Relaxed point defects in InGaN2 (Pna21)

Each is one defect in a periodic cell, named by the atoms that it adds and removes. Nearby atoms may have rearranged, and its site needn't be the most stable one. Unless it was free, the lattice is the bulk crystal's, which may come from another functional.

N in place of one In atom (Ga16In15N33, charge -4), loosely relaxed in r2SCAN:
64
Lattice="-5.8017 -6.7409 5.4457 5.8017 -6.7409 5.4457 -5.8017 6.7409 5.4457" pbc="T T T"
N -2.27 2.34 2.176
In -0.474 -0.688 2.388
N -0.404 -4.06 4.686
N -3.292 0.742 4.697
N -0.606 -0.955 4.79
N -3.466 -2.406 4.953
In 0.525 -5.827 5.44
In -2.469 -4.268 5.428
Ga -5.362 -2.484 5.444
Ga 0.446 -2.464 5.411
Ga -2.404 -0.844 5.428
Ga -5.317 4.215 5.421
In 4.045 -4.87 5.543
In -5.288 0.866 5.463
In -2.436 2.568 5.459
N 5.293 -6.698 5.781
N 3.125 -7.559 7.444
N -2.531 -7.489 7.402
N -5.438 -2.581 7.412
N 0.367 -2.603 7.386
N -2.502 -0.722 7.386
N -5.375 4.094 7.367
N 0.57 -5.76 7.614
N -2.303 -4.305 7.601
N -5.24 0.977 7.627
N -2.347 2.404 7.595
In -3.409 -2.522 8.136
In 2.336 -9.327 8.245
In -0.522 -7.573 8.171
Ga -3.297 -5.884 8.221
Ga 2.442 -5.931 8.198
Ga -0.441 -4.181 8.16
In -6.349 -0.791 8.22
In -0.455 -0.739 8.163
Ga -3.353 0.84 8.172
Ga -6.257 2.577 8.19
In -3.399 -9.303 8.285
N -5.154 -5.687 8.278
Ga -6.224 -4.151 8.269
N -0.397 -10.545 9.925
N -8.918 0.723 10.016
N -0.354 -4.099 10.105
N -3.321 0.65 10.094
N -3.115 -6.006 10.182
N -6.277 -3.989 10.208
N -9.282 -2.406 10.246
N -0.535 -7.619 10.34
N -3.537 -2.491 10.297
N -0.717 -1.126 10.273
N -3.488 -9.155 10.393
N -6.361 -0.902 10.374
In -5.257 -5.897 10.609
Ga -2.424 -7.64 10.899
In -2.353 -4.184 10.902
Ga -5.378 -2.48 10.913
Ga -2.541 -0.926 10.935
Ga -8.31 -0.808 10.873
N -2.508 -7.499 12.837
N -5.423 -2.597 12.821
N -5.202 -5.752 12.898
N -2.319 -4.299 13.049
In -3.392 -9.337 13.476
Ga -3.368 -5.904 13.613
Ga -6.232 -4.201 13.561

N in place of one In atom (Ga16In15N33, charge +3, atomic moments summing to 0.7 μB), loosely relaxed in r2SCAN:
64
Lattice="-5.8017 -6.7409 5.4457 5.8017 -6.7409 5.4457 -5.8017 6.7409 5.4457" pbc="T T T"
In -0.527 -0.885 2.599
N -0.386 -4.132 4.676
N -3.273 0.764 4.701
N -0.536 -0.959 4.779
N -3.804 -5.814 4.944
N -3.466 -2.375 4.86
Ga 0.474 -2.544 5.438
Ga -2.412 -0.809 5.432
In -5.284 0.802 5.439
In 0.52 -5.91 5.47
In 3.488 -4.31 5.469
In -2.339 -4.07 5.469
Ga -5.264 -2.444 5.53
In -2.355 2.545 5.463
Ga -5.325 4.129 5.469
N -4.932 -5.34 5.597
N -5.095 -5.568 6.949
N -2.546 -7.504 7.44
N 3.282 -7.437 7.397
N -5.409 -2.563 7.432
N 0.368 -2.647 7.384
N -2.503 -0.734 7.38
N -5.387 4.074 7.408
N 0.577 -5.81 7.636
N -2.319 -4.28 7.597
N 3.479 -4.32 7.602
N -5.219 0.953 7.602
N -8.159 2.411 7.666
N -2.265 2.414 7.69
In 2.38 -9.249 8.143
Ga -3.268 -5.874 8.095
Ga -6.281 -4.127 8.091
In -3.405 -9.311 8.229
In -0.523 -7.592 8.167
Ga 2.45 -5.875 8.204
Ga -0.436 -4.225 8.18
In -3.406 -2.5 8.203
In -0.514 -0.853 8.16
In -6.358 -0.781 8.2
Ga -3.344 0.834 8.164
Ga -6.259 2.5 8.176
N -3.312 -6.03 10.046
N -6.166 -4.133 10.042
N -0.422 -4.144 10.136
N -3.277 0.718 10.113
N -0.599 -7.762 10.339
N -9.293 -2.42 10.315
N -0.714 -1.208 10.275
N 0.01 -11.212 10.382
N -3.411 -9.237 10.391
N -3.536 -2.435 10.367
N -6.493 -0.905 10.372
In -5.295 -5.925 10.848
Ga -2.475 -7.597 10.914
In -2.428 -4.237 10.899
Ga -5.421 -2.529 10.894
Ga -2.525 -0.864 10.909
Ga -8.372 -0.87 10.984
N -2.569 -7.422 12.904
N -5.439 -2.671 12.877
N -5.255 -5.841 13.002
In -3.43 -9.278 13.581
Ga -3.457 -5.851 13.619
Ga -6.179 -4.298 13.609

N in place of one In atom (Ga16In15N33, charge +1, atomic moments summing to 0.8 μB), loosely relaxed in r2SCAN:
64
Lattice="-5.8017 -6.7409 5.4457 5.8017 -6.7409 5.4457 -5.8017 6.7409 5.4457" pbc="T T T"
In -0.469 -0.786 2.391
N -0.386 -4.13 4.681
N -0.523 -0.956 4.69
N -3.267 0.763 4.7
N -3.748 -5.804 4.945
N -3.447 -2.367 4.874
In 3.523 -4.345 5.449
Ga 0.464 -2.525 5.422
Ga -2.374 -0.813 5.408
In -5.28 0.78 5.44
Ga -5.397 4.16 5.432
In 0.52 -5.917 5.463
In -2.359 -4.105 5.466
Ga -5.263 -2.496 5.52
In -2.37 2.554 5.464
N -4.961 -5.385 5.597
N -5.1 -5.581 7.007
N -2.565 -7.493 7.437
N 3.255 -7.452 7.388
N 0.361 -2.625 7.383
N -5.404 -2.55 7.441
N -2.469 -0.722 7.37
N -5.392 4.057 7.393
N 0.576 -5.808 7.63
N -2.308 -4.272 7.609
N 3.493 -4.326 7.596
N -5.223 0.945 7.607
N -8.164 2.399 7.665
N -2.268 2.42 7.694
Ga -3.298 -5.85 8.091
Ga -6.249 -4.14 8.084
In -3.427 -9.308 8.225
In 2.393 -9.245 8.155
In -0.536 -7.594 8.16
Ga 2.458 -5.889 8.197
Ga -0.435 -4.217 8.183
In -3.39 -2.482 8.196
In -6.361 -0.787 8.21
Ga -3.341 0.828 8.158
Ga -6.259 2.512 8.176
In -0.515 -0.852 8.318
N -6.177 -4.143 10.048
N -3.317 -6.031 10.051
N -0.414 -4.192 10.136
N -3.293 0.698 10.105
N -0.594 -7.783 10.335
N -9.315 -2.434 10.307
N 0.009 -11.154 10.386
N -3.402 -9.249 10.394
N -3.563 -2.442 10.362
N -0.641 -1.062 10.415
N -6.524 -0.908 10.385
Ga -2.471 -7.601 10.911
In -5.31 -5.95 10.858
In -2.425 -4.228 10.891
Ga -5.43 -2.539 10.903
Ga -2.471 -0.892 10.882
Ga -8.439 -0.844 10.966
N -2.569 -7.421 12.903
N -5.445 -2.68 12.892
N -5.263 -5.85 13.01
In -3.434 -9.286 13.571
Ga -3.471 -5.858 13.657
Ga -6.178 -4.311 13.656

N in place of one In atom (Ga16In15N33, charge -1, atomic moments summing to 0.7 μB), loosely relaxed in r2SCAN:
64
Lattice="-5.8017 -6.7409 5.4457 5.8017 -6.7409 5.4457 -5.8017 6.7409 5.4457" pbc="T T T"
In -0.497 -0.817 2.582
N -0.386 -4.135 4.676
N -3.256 0.755 4.691
N -0.566 -1.038 4.825
N -3.434 -2.375 4.891
N -4.988 -5.474 5.205
In 3.635 -4.337 5.406
In -2.385 -4.156 5.446
In -5.28 0.767 5.43
Ga -5.406 4.215 5.425
In 0.534 -5.891 5.469
Ga -5.259 -2.569 5.479
Ga 0.467 -2.55 5.455
Ga -2.383 -0.827 5.455
In -2.438 2.585 5.503
N 3.259 -7.473 7.382
N -2.585 -7.447 7.396
N -5.426 -2.638 7.413
N 0.377 -2.649 7.4
N -2.509 -0.725 7.398
N -5.408 4.067 7.389
N 0.578 -5.803 7.637
N -2.324 -4.313 7.605
N 3.502 -4.332 7.573
N -5.221 0.931 7.603
N -2.301 2.432 7.695
In -3.434 -9.266 8.21
In 2.381 -9.247 8.172
In -0.569 -7.568 8.16
Ga -3.35 -5.867 8.227
Ga 2.473 -5.893 8.178
N -5.236 -5.782 8.225
Ga -6.26 -4.198 8.234
Ga -0.447 -4.216 8.192
In -3.409 -2.518 8.181
In -6.327 -0.835 8.198
In -0.489 -0.811 8.213
Ga -3.344 0.834 8.181
Ga -6.25 2.508 8.169
N 0.049 -11.11 10.076
N -0.371 -4.177 10.138
N -3.28 0.721 10.126
N -9.494 0.97 10.087
N -3.14 -6.029 10.181
N -6.292 -3.995 10.185
N -0.558 -7.811 10.332
N -9.334 -2.385 10.31
N -3.586 -2.424 10.343
N -0.686 -1.098 10.288
N -3.391 -9.253 10.384
N -6.525 -0.841 10.366
In -5.288 -5.911 10.601
Ga -2.423 -7.627 10.948
In -2.384 -4.175 10.895
Ga -5.459 -2.462 10.928
Ga -2.461 -0.885 10.872
Ga -8.465 -0.751 10.899
N -5.249 -5.832 12.833
N -2.531 -7.466 12.906
N -5.438 -2.611 12.878
N -2.335 -4.303 13.072
Ga -3.447 -5.854 13.511
Ga -6.167 -4.291 13.519
In -3.422 -9.307 13.584

N in place of one In atom (Ga16In15N33, charge -3, atomic moments summing to 0.7 μB), loosely relaxed in r2SCAN:
64
Lattice="-5.8017 -6.7409 5.4457 5.8017 -6.7409 5.4457 -5.8017 6.7409 5.4457" pbc="T T T"
N -2.291 2.375 2.162
In -0.474 -0.708 2.471
N -0.414 -4.073 4.69
N -3.272 0.733 4.685
N -0.573 -0.974 4.791
N -3.449 -2.411 4.933
In 0.491 -5.843 5.446
In 3.732 -4.499 5.443
In -2.488 -4.291 5.413
Ga -5.342 -2.518 5.431
Ga 0.454 -2.498 5.434
Ga -2.394 -0.854 5.424
In -5.279 0.851 5.44
Ga -5.298 4.197 5.449
In -2.405 2.549 5.467
N 5.192 -6.696 5.774
N -2.52 -7.496 7.405
N 3.17 -7.531 7.415
N -5.429 -2.592 7.399
N 0.37 -2.585 7.409
N -2.505 -0.725 7.381
N -5.381 4.104 7.391
N 0.577 -5.757 7.618
N -2.296 -4.322 7.592
N -5.235 0.977 7.605
N -2.331 2.405 7.612
In -3.403 -2.543 8.113
In -0.469 -0.712 8.148
In 2.361 -9.309 8.227
In -0.512 -7.571 8.171
Ga -3.289 -5.893 8.214
Ga 2.455 -5.909 8.183
Ga -6.229 -4.167 8.224
Ga -0.443 -4.177 8.163
In -6.328 -0.803 8.198
Ga -3.359 0.839 8.157
Ga -6.25 2.562 8.191
In -3.394 -9.296 8.251
N -5.151 -5.701 8.262
N -0.322 -10.681 9.982
N -0.358 -4.087 10.113
N -9.043 0.698 10.06
N -3.348 0.683 10.092
N -3.108 -6.042 10.175
N -6.261 -3.988 10.18
N -0.527 -7.652 10.335
N -3.506 -2.483 10.287
N -9.268 -2.429 10.285
N -0.638 -1.033 10.324
N -3.424 -9.259 10.409
N -6.369 -0.905 10.358
In -5.245 -5.884 10.611
Ga -2.401 -7.656 10.922
In -2.356 -4.212 10.91
Ga -5.372 -2.482 10.906
Ga -2.602 -0.888 10.913
Ga -8.303 -0.816 10.875
N -5.403 -2.591 12.825
N -2.504 -7.499 12.855
N -5.192 -5.744 12.878
N -2.313 -4.307 13.06
In -3.398 -9.315 13.544
Ga -3.371 -5.906 13.625
Ga -6.209 -4.204 13.58

Ga in place of one N atom (Ga17In16N31, charge +2), loosely relaxed in r2SCAN:
64
Lattice="-5.8017 -6.7409 5.4457 5.8017 -6.7409 5.4457 -5.8017 6.7409 5.4457" pbc="T T T"
In -0.515 -0.655 2.752
N -0.385 -4.113 4.684
N -3.311 0.719 4.684
N -3.484 -2.45 4.902
N -0.591 -0.95 4.946
In 0.5 -5.918 5.435
In -2.379 -4.244 5.426
Ga -5.362 -2.543 5.397
Ga 0.437 -2.542 5.435
Ga -2.489 -0.859 5.437
In 3.389 -4.219 5.461
In -5.297 0.818 5.477
In -2.496 2.517 5.521
Ga -5.375 4.235 5.489
Ga -4.781 -4.785 6.985
N -2.471 -7.524 7.408
N 3.276 -7.458 7.423
N -5.434 -2.868 7.435
N 0.35 -2.671 7.38
N -2.608 -0.73 7.386
N -5.465 4.193 7.439
N 0.529 -5.825 7.605
N 3.319 -4.3 7.638
N -5.245 0.941 7.637
N -2.365 2.416 7.648
N -2.318 -4.314 7.663
In -0.61 -0.918 8.062
In -3.461 -9.284 8.189
In 2.437 -9.285 8.176
In -0.45 -7.636 8.194
Ga 2.382 -5.919 8.19
Ga -0.394 -4.231 8.213
In -3.403 -2.491 8.249
In -6.317 -0.865 8.187
Ga -3.376 0.851 8.218
Ga -6.254 2.551 8.19
Ga -3.004 -5.99 8.337
Ga -6.59 -4.24 8.468
N -8.906 0.673 9.993
N -0.443 -10.836 10.094
N -0.347 -4.113 10.15
N -3.264 -6.022 10.205
N -3.294 0.725 10.152
N -3.494 -9.177 10.339
N -6.242 -4.117 10.313
N -6.346 -0.997 10.334
N -0.622 -1 10.263
N -0.573 -7.711 10.364
N -9.303 -2.412 10.37
N -3.48 -2.422 10.374
Ga -2.444 -7.661 10.915
In -2.347 -4.172 10.893
Ga -8.216 -0.879 10.886
Ga -2.458 -0.832 10.927
In -5.291 -5.933 10.955
Ga -5.337 -2.524 10.951
N -2.483 -7.546 12.829
N -5.377 -2.66 12.878
N -2.297 -4.306 13.023
N -5.213 -5.83 13.17
Ga -3.226 -5.912 13.524
Ga -6.293 -4.192 13.582
In -3.5 -9.234 13.655
In -5.217 -6.013 15.704

Ga in place of one N atom (Ga17In16N31, charge +4), loosely relaxed in r2SCAN:
64
Lattice="-5.8017 -6.7409 5.4457 5.8017 -6.7409 5.4457 -5.8017 6.7409 5.4457" pbc="T T T"
N -2.339 2.453 2.211
In -0.498 -0.851 2.715
N -0.374 -4.075 4.669
N -3.265 0.774 4.696
N -3.42 -2.397 4.807
N -0.561 -0.909 4.878
In -5.227 -6.07 5.291
In 0.53 -5.866 5.394
In -2.349 -4.179 5.449
Ga -2.444 -0.816 5.438
In 3.373 -4.199 5.462
Ga 0.45 -2.507 5.45
In -5.28 0.855 5.453
Ga -5.362 4.197 5.462
In -2.502 2.572 5.603
Ga -5.401 -3.62 6.745
N -2.644 -7.421 7.381
N 3.313 -7.409 7.417
N 0.376 -2.604 7.389
N -2.543 -0.717 7.393
N -5.406 4.111 7.41
N 0.574 -5.706 7.553
N -5.256 -5.552 7.56
N -2.36 -4.256 7.634
N -5.198 0.936 7.625
N 0.395 -9.311 7.668
N -2.322 2.454 7.746
In 2.573 -9.289 8.04
In -0.642 -7.366 8.026
In -3.431 -9.229 8.233
Ga 2.387 -5.899 8.201
Ga -3.371 -5.827 8.212
Ga -0.44 -4.16 8.177
In -0.555 -0.874 8.175
In -6.308 -0.8 8.217
Ga -3.338 0.853 8.216
Ga -6.232 2.522 8.181
In -3.376 -2.457 8.271
Ga -6.593 -4.593 8.667
Ga 0.515 -9.051 9.953
N -3.311 -6.013 10.14
N -0.366 -4.103 10.115
N -3.254 0.741 10.148
N -9.019 0.756 10.135
N -0.611 -7.585 10.216
N -9.297 -2.405 10.347
N -0.614 -0.998 10.339
N -0.294 -10.794 10.372
N -3.464 -9.153 10.381
N -6.221 -4.143 10.418
N -3.504 -2.424 10.428
N -6.366 -0.976 10.391
Ga -2.441 -7.586 10.896
In -2.354 -4.236 10.854
Ga -8.271 -0.853 10.893
Ga -2.459 -0.822 10.929
In -5.232 -5.972 11.047
Ga -5.353 -2.506 11.034
N -2.464 -7.497 12.852
N -2.274 -4.362 13.01
N -5.198 -5.816 13.206
In -3.454 -9.243 13.637
Ga -3.272 -5.894 13.643
Ga -6.255 -4.261 13.601

Ga in place of one N atom (Ga17In16N31, charge -2), loosely relaxed in r2SCAN:
64
Lattice="-5.8017 -6.7409 5.4457 5.8017 -6.7409 5.4457 -5.8017 6.7409 5.4457" pbc="T T T"
In -0.624 -0.988 2.787
N -0.377 -4.12 4.693
N -3.274 0.712 4.684
N -3.494 -2.467 4.925
N -0.633 -1.021 5.021
In -5.315 -5.962 5.231
In 0.54 -5.89 5.487
In -2.399 -4.267 5.471
In 3.45 -4.194 5.461
Ga -5.376 -2.558 5.47
Ga 0.463 -2.548 5.472
Ga -2.499 -0.879 5.496
In -5.277 0.819 5.465
In -2.45 2.539 5.485
Ga -5.379 4.248 5.461
N -2.335 -7.528 7.414
N 3.173 -7.534 7.384
N 0.417 -2.619 7.402
N -5.488 -2.504 7.41
N -2.622 -0.754 7.426
N -5.443 4.011 7.388
Ga -5.183 -5.777 7.631
N 0.614 -5.788 7.641
N -2.156 -4.265 7.622
N 3.334 -4.221 7.63
N -5.22 0.955 7.624
N -2.379 2.425 7.631
In -0.575 -0.841 8.017
In 2.367 -9.33 8.206
In -3.449 -9.207 8.151
In -0.394 -7.612 8.198
Ga -3.053 -5.905 8.243
Ga 2.488 -5.89 8.177
Ga -0.344 -4.186 8.202
Ga -6.417 -4.03 8.241
In -3.475 -2.622 8.153
In -6.339 -0.76 8.207
Ga -3.367 0.847 8.211
Ga -6.247 2.486 8.196
N -0.408 -10.809 10.022
N -9.029 0.711 10.012
N -0.32 -4.115 10.141
N -3.142 -5.991 10.22
N -6.279 -4.004 10.216
N -0.645 -1.033 10.175
N -3.27 0.743 10.154
N -3.474 -9.151 10.321
N -0.546 -7.703 10.342
N -3.498 -2.439 10.315
N -9.295 -2.378 10.39
N -6.353 -0.911 10.353
In -5.28 -5.896 10.661
Ga -2.415 -7.612 10.921
In -2.332 -4.159 10.9
Ga -5.355 -2.491 10.924
Ga -2.458 -0.869 10.879
Ga -8.233 -0.819 10.919
N -2.512 -7.478 12.846
N -5.388 -2.663 12.844
N -5.244 -5.79 12.948
N -2.309 -4.315 13.055
Ga -3.363 -5.887 13.529
Ga -6.284 -4.22 13.539
In -3.458 -9.191 13.676

Ga in place of one N atom (Ga17In16N31, charge +3, atomic moments summing to 0.7 μB), loosely relaxed in r2SCAN:
64
Lattice="-5.8017 -6.7409 5.4457 5.8017 -6.7409 5.4457 -5.8017 6.7409 5.4457" pbc="T T T"
In -0.509 -0.782 2.734
N -0.359 -4.121 4.675
N -3.309 0.725 4.678
N -3.478 -2.442 4.895
N -0.582 -0.942 4.903
In 0.509 -5.93 5.439
In -2.352 -4.222 5.359
In 3.393 -4.22 5.435
Ga -5.354 -2.54 5.393
Ga 0.443 -2.539 5.427
Ga -2.483 -0.85 5.425
In -5.302 0.825 5.449
In -2.482 2.511 5.517
Ga -5.374 4.213 5.457
Ga -4.63 -4.742 7.131
N -2.459 -7.558 7.41
N 3.297 -7.44 7.421
N -5.387 -2.836 7.421
N 0.298 -2.681 7.37
N -2.575 -0.718 7.372
N -5.441 4.139 7.407
N 0.522 -5.824 7.607
N -2.488 -4.361 7.613
N 3.343 -4.3 7.612
N -5.231 0.944 7.611
N -8.105 2.418 7.619
N -2.343 2.407 7.641
In -0.585 -0.884 8.084
In -3.445 -9.313 8.189
In 2.432 -9.279 8.167
In -0.443 -7.649 8.198
Ga 2.392 -5.906 8.193
Ga -0.451 -4.248 8.183
In -6.32 -0.821 8.179
Ga -3.366 0.851 8.201
Ga -6.247 2.528 8.183
In -3.376 -2.428 8.283
Ga -3.004 -6.089 8.408
Ga -6.615 -4.027 8.435
N -0.431 -10.826 10.084
N -0.393 -4.117 10.114
N -8.977 0.684 10.058
N -3.29 0.72 10.138
N -3.491 -9.174 10.343
N -3.252 -6.033 10.254
N -6.23 -4.114 10.257
N -6.362 -0.994 10.323
N -0.618 -1.001 10.277
In 0.525 -12.726 10.391
N -0.575 -7.714 10.372
N -9.303 -2.429 10.354
N -3.475 -2.42 10.394
In -5.292 -5.927 10.94
In -2.362 -4.18 10.932
Ga -5.34 -2.517 10.944
Ga -8.232 -0.888 10.888
Ga -2.455 -0.828 10.926
Ga -2.437 -7.67 10.952
N -2.501 -7.548 12.869
N -5.37 -2.663 12.864
N -5.216 -5.825 13.133
In -3.537 -9.25 13.644
Ga -3.276 -5.917 13.563
Ga -6.271 -4.203 13.58

Ga in place of one N atom (Ga17In16N31, charge +1, atomic moments summing to 0.7 μB), loosely relaxed in r2SCAN:
64
Lattice="-5.8017 -6.7409 5.4457 5.8017 -6.7409 5.4457 -5.8017 6.7409 5.4457" pbc="T T T"
In -0.584 -0.69 2.754
N -0.38 -4.105 4.683
N -3.3 0.71 4.676
N -3.484 -2.472 4.92
N -0.596 -0.945 4.938
In 0.502 -5.909 5.442
Ga -5.361 -2.613 5.432
Ga 0.446 -2.53 5.432
Ga -2.492 -0.87 5.449
In -2.38 -4.258 5.472
In 3.401 -4.208 5.453
In -5.292 0.806 5.474
In -2.516 2.517 5.529
Ga -5.371 4.252 5.484
Ga -5.001 -5.201 7.27
N -2.427 -7.505 7.414
N 3.23 -7.482 7.402
N -5.438 -2.939 7.424
N 0.383 -2.62 7.373
N -2.626 -0.745 7.392
N -5.46 4.199 7.437
N 0.545 -5.826 7.61
N -2.165 -4.26 7.649
N 3.263 -4.265 7.632
N -5.241 0.944 7.635
N -2.38 2.42 7.647
In -0.609 -0.883 8.052
In 2.417 -9.304 8.193
In -3.446 -9.244 8.182
In -0.439 -7.633 8.218
Ga 2.386 -5.92 8.18
Ga -0.328 -4.198 8.209
In -3.405 -2.575 8.194
In -6.291 -0.879 8.167
Ga -3.377 0.845 8.22
Ga -6.252 2.553 8.193
Ga -2.981 -5.898 8.28
Ga -6.667 -4.148 8.48
N -0.456 -10.823 10.028
N -8.934 0.692 10.002
N -3.213 -6.011 10.191
N -0.311 -4.111 10.156
N -0.632 -1.009 10.232
N -3.291 0.73 10.154
N -3.485 -9.161 10.33
N -6.269 -4.091 10.319
N -3.485 -2.436 10.335
N -6.342 -0.982 10.316
In 0.554 -12.716 10.366
N -0.546 -7.738 10.39
N -9.294 -2.393 10.378
Ga -2.428 -7.645 10.91
In -5.262 -5.916 10.89
In -2.326 -4.165 10.882
Ga -5.333 -2.51 10.94
Ga -8.21 -0.855 10.896
Ga -2.467 -0.849 10.902
N -2.463 -7.518 12.83
N -5.377 -2.653 12.861
N -2.292 -4.3 13.019
N -5.211 -5.817 13.103
Ga -3.247 -5.897 13.533
Ga -6.289 -4.198 13.544
In -3.501 -9.18 13.661

Ga in place of one N atom (Ga17In16N31, charge -1, atomic moments summing to 0.7 μB), loosely relaxed in r2SCAN:
64
Lattice="-5.8017 -6.7409 5.4457 5.8017 -6.7409 5.4457 -5.8017 6.7409 5.4457" pbc="T T T"
In -0.687 -0.983 2.805
N -0.372 -4.12 4.69
N -3.275 0.71 4.678
N -3.495 -2.466 4.924
N -0.624 -1.016 5.019
In -5.314 -5.969 5.172
In 3.439 -4.197 5.441
In 0.533 -5.896 5.481
In -2.392 -4.26 5.458
Ga -5.373 -2.567 5.459
Ga 0.47 -2.554 5.468
Ga -2.501 -0.878 5.492
In -5.279 0.815 5.457
In -2.455 2.527 5.491
Ga -5.374 4.246 5.46
N -2.399 -7.481 7.416
N 3.149 -7.541 7.378
N -5.476 -2.566 7.415
N 0.442 -2.621 7.4
N -2.614 -0.743 7.42
N -5.447 4.055 7.4
Ga -5.159 -5.776 7.599
N 0.598 -5.791 7.636
N 3.368 -4.259 7.621
N -2.142 -4.232 7.612
N -5.222 0.96 7.616
N -2.377 2.429 7.632
In -0.567 -0.851 8.02
In 2.345 -9.336 8.205
In -3.444 -9.214 8.155
In -0.43 -7.605 8.192
Ga 2.465 -5.906 8.176
Ga -0.331 -4.178 8.205
In -3.449 -2.597 8.158
In -6.322 -0.768 8.199
Ga -3.368 0.852 8.21
Ga -6.249 2.5 8.196
Ga -3.019 -5.831 8.275
Ga -6.449 -3.991 8.302
N -0.41 -10.817 10.025
N -9.023 0.711 10.012
N -0.321 -4.116 10.145
N -3.146 -5.988 10.225
N -6.262 -4.034 10.223
N -0.648 -1.04 10.175
N -3.277 0.741 10.151
N -3.47 -9.15 10.319
N -0.545 -7.711 10.343
N -3.5 -2.442 10.314
N -6.358 -0.926 10.348
N -9.286 -2.389 10.388
In -5.267 -5.913 10.714
Ga -2.411 -7.618 10.92
In -2.327 -4.151 10.913
Ga -5.349 -2.492 10.925
Ga -2.464 -0.869 10.874
Ga -8.237 -0.819 10.911
N -2.495 -7.487 12.846
N -5.417 -2.656 12.844
N -5.237 -5.794 12.963
N -2.311 -4.312 13.059
Ga -3.348 -5.894 13.53
Ga -6.284 -4.225 13.541
In -3.439 -9.201 13.673

In in place of one N atom (Ga16In17N31, charge +2), loosely relaxed in r2SCAN:
64
Lattice="-5.8017 -6.7409 5.4457 5.8017 -6.7409 5.4457 -5.8017 6.7409 5.4457" pbc="T T T"
In -0.504 -0.841 2.742
N -0.385 -4.09 4.715
N -3.398 -2.433 4.748
N -3.298 0.701 4.737
N -0.578 -0.956 4.891
In -2.443 2.533 5.438
In -5.258 -5.925 5.451
In -2.39 -4.186 5.492
In 3.444 -4.235 5.478
Ga 0.445 -2.51 5.479
Ga -2.448 -0.863 5.466
In -5.293 0.817 5.476
Ga -5.353 4.218 5.48
In 0.597 -5.782 5.562
In -6.084 -2.45 6.726
N -2.642 -7.458 7.446
N 3.303 -7.414 7.403
N 0.395 -2.635 7.418
N -2.479 -0.708 7.411
N -5.42 4.134 7.425
N 0.426 -9.397 7.636
N -5.234 -5.792 7.635
N -5.163 1.069 7.619
N -8.047 2.333 7.583
N -2.325 2.439 7.576
N 0.522 -5.749 7.692
N 3.346 -4.41 7.679
N -2.407 -4.215 7.681
In 2.629 -9.308 7.969
In -0.626 -7.477 7.987
In -3.43 -9.296 8.217
Ga -3.373 -5.841 8.217
Ga -0.484 -4.154 8.223
In -0.506 -0.869 8.188
Ga -3.309 0.87 8.168
Ga -6.218 2.57 8.21
Ga 2.369 -5.956 8.267
Ga -6.423 -4.452 8.304
In -3.526 -2.378 8.289
In -6.151 -0.539 8.579
Ga 0.566 -9.329 9.748
N -0.394 -10.97 9.992
N -3.248 -6.03 10.149
N -9.05 0.74 10.144
N -3.271 0.74 10.123
N -6.181 -4.103 10.198
N -0.352 -4.111 10.154
N -0.531 -7.771 10.321
N -9.286 -2.406 10.346
N -3.468 -9.183 10.384
N -0.566 -0.954 10.352
N -3.461 -2.432 10.5
N -6.364 -0.904 10.673
Ga -2.453 -7.608 10.901
In -5.256 -5.956 10.888
In -2.342 -4.241 10.869
Ga -2.423 -0.809 10.913
Ga -5.333 -2.535 11.014
Ga -8.319 -0.846 10.958
N -2.307 -7.544 12.906
N -5.131 -5.892 13.023
Ga -6.276 -4.407 13.5
In -3.421 -9.283 13.636
Ga -3.271 -5.929 13.641

In in place of one N atom (Ga16In17N31, charge +4), loosely relaxed in r2SCAN:
64
Lattice="-5.8017 -6.7409 5.4457 5.8017 -6.7409 5.4457 -5.8017 6.7409 5.4457" pbc="T T T"
N -2.313 2.443 2.195
In -0.467 -0.851 2.757
N -0.387 -4.097 4.697
N -3.27 0.739 4.713
N -3.46 -2.42 4.81
N -0.581 -0.949 4.914
In 3.378 -4.22 5.449
In -5.27 -5.933 5.454
In 0.571 -5.829 5.484
In -2.386 -4.204 5.454
Ga 0.434 -2.521 5.482
Ga -2.452 -0.845 5.452
In -5.274 0.819 5.456
In -2.445 2.548 5.51
Ga -5.362 4.208 5.474
In -5.638 -2.603 6.586
N -2.636 -7.467 7.428
N 3.339 -7.403 7.412
N 0.378 -2.627 7.42
N -2.54 -0.757 7.412
N -5.423 4.102 7.42
N 0.406 -9.356 7.605
N -5.237 -5.75 7.638
N 0.602 -5.727 7.636
N -2.338 -4.311 7.638
N -5.212 0.949 7.629
N -8.07 2.335 7.605
N -2.357 2.412 7.661
In 2.667 -9.289 7.976
In -0.641 -7.379 7.974
In -3.443 -9.285 8.225
Ga -3.381 -5.865 8.223
Ga 2.448 -5.9 8.23
Ga -0.435 -4.177 8.21
In -0.517 -0.858 8.191
Ga -3.353 0.823 8.198
Ga -6.214 2.534 8.203
In -3.269 -2.518 8.328
Ga -6.402 -4.494 8.447
In -6.435 -0.577 8.427
Ga 0.557 -9.183 9.579
N -0.363 -4.12 10.145
N -9.073 0.735 10.147
N -3.264 0.725 10.135
N -0.353 -10.797 10.219
N -3.275 -6.039 10.152
N -6.185 -4.117 10.281
N -3.486 -9.177 10.382
N -0.541 -7.764 10.356
N -9.294 -2.425 10.357
N -0.569 -0.952 10.351
N -3.462 -2.436 10.461
N -6.381 -0.931 10.524
Ga -2.465 -7.618 10.908
In -2.342 -4.281 10.893
Ga -8.329 -0.86 10.94
Ga -2.415 -0.811 10.924
In -5.255 -5.963 10.958
Ga -5.336 -2.517 10.985
N -2.495 -7.493 12.873
N -5.223 -5.821 13.107
Ga -6.322 -4.34 13.576
In -3.442 -9.27 13.65
Ga -3.36 -5.898 13.657
